Relaxed crystal structures

La2MgZrS6 (P21/c), relaxed in r2SCAN+rVV10:
{"group": "P2_1/n", "cell": {"a": 6.547, "b": 7.211, "c": 9.567, "beta": 90.77}, "sites": [["La", "4e", 0.9659, 0.0958, 0.2526], ["Mg", "2b", 0.5, 0, 0], ["Zr", "2c", 0.5, 0, 0.5], ["S", "4e", 0.1189, 0.4686, 0.2518], ["S", "4e", 0.681, 0.3143, 0.0567], ["S", "4e", 0.6771, 0.3088, 0.4416]]}

Lu2ZrS5 (Pnma), relaxed in r2SCAN+rVV10:
{"group": "Pnma", "cell": {"a": 11.488, "b": 7.583, "c": 7.152}, "sites": [["Lu", "8d", 0.1802, 0.9965, 0.0163], ["Zr", "4c", 0.0048, 0.25, 0.5791], ["S", "8d", 0.4011, 0.0377, 0.1597], ["S", "4c", 0.1805, 0.25, 0.3254], ["S", "4c", 0.5015, 0.25, 0.5475], ["S", "4c", 0.2903, 0.25, 0.8041]]}

Th2ZrS6 (P-62m), relaxed in r2SCAN+rVV10:
{"group": "P-62m", "cell": {"a": 7.294, "c": 4.026}, "sites": [["Zr", "1b", 0, 0, 0.5], ["Th", "2c", "1/3", "2/3", 0], ["S", "3f", 0.2441, 0, 0], ["S", "3g", 0.5983, 0, 0.5]]}

Y2MgZrS6 (P21/c), relaxed in r2SCAN+rVV10:
{"group": "P2_1/n", "cell": {"a": 6.356, "b": 6.986, "c": 9.466, "beta": 91.22}, "sites": [["Y", "4e", 0.9593, 0.1018, 0.2565], ["Mg", "2b", 0.5, 0, 0], ["Zr", "2c", 0.5, 0, 0.5], ["S", "4e", 0.1457, 0.452, 0.2506], ["S", "4e", 0.6756, 0.3163, 0.0671], ["S", "4e", 0.6733, 0.3152, 0.4271]]}

Lu2ZrS5 (Pnma), relaxed in vdW-DF-cx:
{"group": "Pnma", "cell": {"a": 11.391, "b": 7.551, "c": 7.118}, "sites": [["Lu", "8d", 0.18, 0.9962, 0.019], ["Zr", "4c", 0.0058, 0.25, 0.5801], ["S", "8d", 0.402, 0.0396, 0.1616], ["S", "4c", 0.1805, 0.25, 0.3261], ["S", "4c", 0.5015, 0.25, 0.5463], ["S", "4c", 0.2894, 0.25, 0.8049]]}

Lu2ZrS5 (C2/m), relaxed in r2SCAN+rVV10:
{"group": "C2/m", "cell": {"a": 12.902, "b": 3.757, "c": 9.538, "beta": 123.88}, "sites": [["Zr", "2a", 0, 0, 0], ["Lu", "4i", 0.4128, 0, 0.6061], ["S", "4i", 0.188, 0, 0.3101], ["S", "4i", 0.4032, 0, 0.0757], ["S", "2c", 0, 0, 0.5]]}

Lu2ZrS5 (C2/c), relaxed in r2SCAN+rVV10:
{"group": "C2/c", "cell": {"a": 13.083, "b": 6.521, "c": 9.435, "beta": 111.03}, "sites": [["Zr", "4a", 0, 0, 0], ["Lu", "8f", 0.1229, 0.4944, 0.2081], ["S", "4e", 0, 0.8159, 0.25], ["S", "8f", 0.0839, 0.3274, 0.4426], ["S", "8f", 0.1875, 0.8526, 0.6386]]}
